Relaxed surfaces of YTa3C4 (Cmmm)

Miller indices refer to the conventional cell with roughly a = 6.6 Å, b = 9.2 Å, c = 3.2 Å. A slab's termination, or an adsorbate's site, needn't be the most stable one. Unless it was free, the lattice is the bulk crystal's, which may come from another functional.

A (201) slab (16 C, 12 Ta and 4 Y atoms), relaxed in RPBE:
32
Lattice="6.5198 0 0 0.0173 6.5198 0 0 0 22.4037" pbc="T T F"
Y 1.612 1.608 7.515
C 6.438 6.421 7.64
C 3.319 3.31 7.772
C 6.451 3.304 7.782
C 3.322 6.442 7.782
Ta 4.868 1.636 7.946
Ta 1.649 4.863 7.946
Ta 4.893 4.88 7.904
C 4.841 4.828 9.931
C 4.846 1.681 10.029
C 1.694 4.841 10.029
Y 0.011 0.011 10.087
Ta 3.207 0.067 10.107
C 1.692 1.688 10.053
Ta 0.075 3.207 10.107
Ta 3.252 3.243 10.057
Ta 1.67 1.665 12.346
Ta 4.846 1.702 12.296
Ta 1.715 4.842 12.296
Y 4.911 4.898 12.317
C 3.228 0.067 12.375
C 0.076 3.227 12.375
C 3.23 3.221 12.351
C 0.081 0.081 12.472
Ta 0.029 0.029 14.5
Ta 3.273 0.046 14.457
Ta 0.054 3.273 14.457
C 1.603 1.599 14.632
C 4.991 1.604 14.622
C 1.618 4.987 14.622
C 5.021 5.008 14.764
Y 3.31 3.301 14.889

A (201) slab with O added as an adsorbate (16 C, 1 O, 12 Ta and 4 Y atoms), relaxed in RPBE with the first 16 atoms held:
33
Lattice="6.5198 0 0 0.0173 6.5198 0 0 0 22.4037" pbc="T T F"
Y 1.612 1.608 6.265
C 6.438 6.421 6.39
C 3.319 3.31 6.522
C 6.451 3.304 6.532
C 3.322 6.442 6.532
Ta 4.868 1.636 6.696
Ta 1.649 4.863 6.696
Ta 4.893 4.88 6.654
C 4.841 4.828 8.681
Y 0.011 0.011 8.837
C 1.692 1.688 8.803
C 4.846 1.681 8.779
Ta 3.252 3.243 8.807
C 1.694 4.841 8.779
Ta 3.207 0.067 8.857
Ta 0.075 3.207 8.857
Ta 1.712 4.818 11.037
C 3.232 0.066 11.112
Ta 1.686 1.672 11.069
Ta 4.855 1.712 11.056
C 0.086 3.224 11.12
C 3.234 3.224 11.103
Y 4.915 4.893 11.098
C 0.087 0.081 11.208
Ta 0.072 0.083 13.211
Ta 3.232 0.088 13.185
Ta 0.08 3.248 13.249
C 4.967 1.559 13.314
C 1.602 1.621 13.399
C 1.605 4.999 13.396
C 5.04 5.032 13.612
Y 3.327 3.318 13.672
O 5.242 4.143 14.709

A (201) slab with O added as an adsorbate (16 C, 1 O, 12 Ta and 4 Y atoms), relaxed in RPBE with the first 16 atoms held:
33
Lattice="6.5198 0 0 0.0173 6.5198 0 0 0 22.4037" pbc="T T F"
Y 1.612 1.608 6.265
C 6.438 6.421 6.39
C 3.319 3.31 6.522
C 6.451 3.304 6.532
C 3.322 6.442 6.532
Ta 4.868 1.636 6.696
Ta 1.649 4.863 6.696
Ta 4.893 4.88 6.654
C 4.841 4.828 8.681
Y 0.011 0.011 8.837
C 1.692 1.688 8.803
C 4.846 1.681 8.779
Ta 3.252 3.243 8.807
C 1.694 4.841 8.779
Ta 3.207 0.067 8.857
Ta 0.075 3.207 8.857
C 3.228 0.077 11.128
Ta 4.807 1.663 11.088
C 0.088 3.223 11.09
C 3.228 3.211 11.096
Ta 1.734 4.878 11.058
Y 4.891 4.898 11.102
C 0.094 0.056 11.21
Ta 1.705 1.649 11.151
Ta 0.047 3.268 13.175
Ta 0.04 0.015 13.252
C 5.104 1.65 13.265
C 1.476 1.652 13.279
C 1.657 4.975 13.417
Ta 3.308 0.034 13.54
C 5.017 4.991 13.575
Y 3.313 3.166 13.902
O 3.263 0.992 15.113

A (201) slab with O added as an adsorbate (16 C, 1 O, 12 Ta and 4 Y atoms), relaxed in RPBE with the first 16 atoms held:
33
Lattice="6.5198 0 0 0.0173 6.5198 0 0 0 22.4037" pbc="T T F"
Y 1.612 1.608 6.265
C 6.438 6.421 6.39
C 3.319 3.31 6.522
C 6.451 3.304 6.532
C 3.322 6.442 6.532
Ta 4.868 1.636 6.696
Ta 1.649 4.863 6.696
Ta 4.893 4.88 6.654
C 4.841 4.828 8.681
Y 0.011 0.011 8.837
C 1.692 1.688 8.803
C 4.846 1.681 8.779
Ta 3.252 3.243 8.807
C 1.694 4.841 8.779
Ta 3.207 0.067 8.857
Ta 0.075 3.207 8.857
C 3.222 0.079 11.115
Ta 4.885 1.715 11.071
C 0.095 3.22 11.089
C 3.217 3.222 11.116
Ta 1.674 4.817 11.075
Y 4.93 4.878 11.104
C 0.07 0.094 11.22
Ta 1.635 1.695 11.152
Ta 3.293 0.038 13.207
Ta 0.019 0.068 13.273
C 1.621 1.558 13.362
C 4.954 1.6 13.372
C 1.605 5.026 13.364
C 4.951 5.078 13.55
Ta 0.024 3.348 13.738
Y 3.271 3.301 13.737
O 0.157 3.283 15.492

A (201) slab with H2O added as an adsorbate (16 C, 2 H, 1 O, 12 Ta and 4 Y atoms), relaxed in RPBE with the first 16 atoms held:
35
Lattice="6.5198 0 0 0.0173 6.5198 0 0 0 22.4037" pbc="T T F"
Y 1.612 1.608 6.265
C 6.438 6.421 6.39
C 3.319 3.31 6.522
C 6.451 3.304 6.532
C 3.322 6.442 6.532
Ta 4.868 1.636 6.696
Ta 1.649 4.863 6.696
Ta 4.893 4.88 6.654
C 4.841 4.828 8.681
Y 0.011 0.011 8.837
C 1.692 1.688 8.803
C 4.846 1.681 8.779
Ta 3.252 3.243 8.807
C 1.694 4.841 8.779
Ta 3.207 0.067 8.857
Ta 0.075 3.207 8.857
Ta 4.839 1.708 11.046
Ta 1.722 4.837 11.046
C 3.228 0.068 11.126
Ta 1.674 1.67 11.094
C 0.076 3.227 11.123
C 3.23 3.222 11.101
Y 4.908 4.896 11.076
C 0.082 0.082 11.223
Ta 0.031 0.03 13.248
Ta 3.265 0.052 13.204
Ta 0.064 3.264 13.199
C 1.604 1.603 13.386
C 4.997 1.614 13.374
C 1.623 4.991 13.368
C 5.029 5.019 13.53
Y 3.308 3.302 13.736
H 4.619 4.449 15.679
O 4 3.839 16.162
H 4.585 3.184 16.577
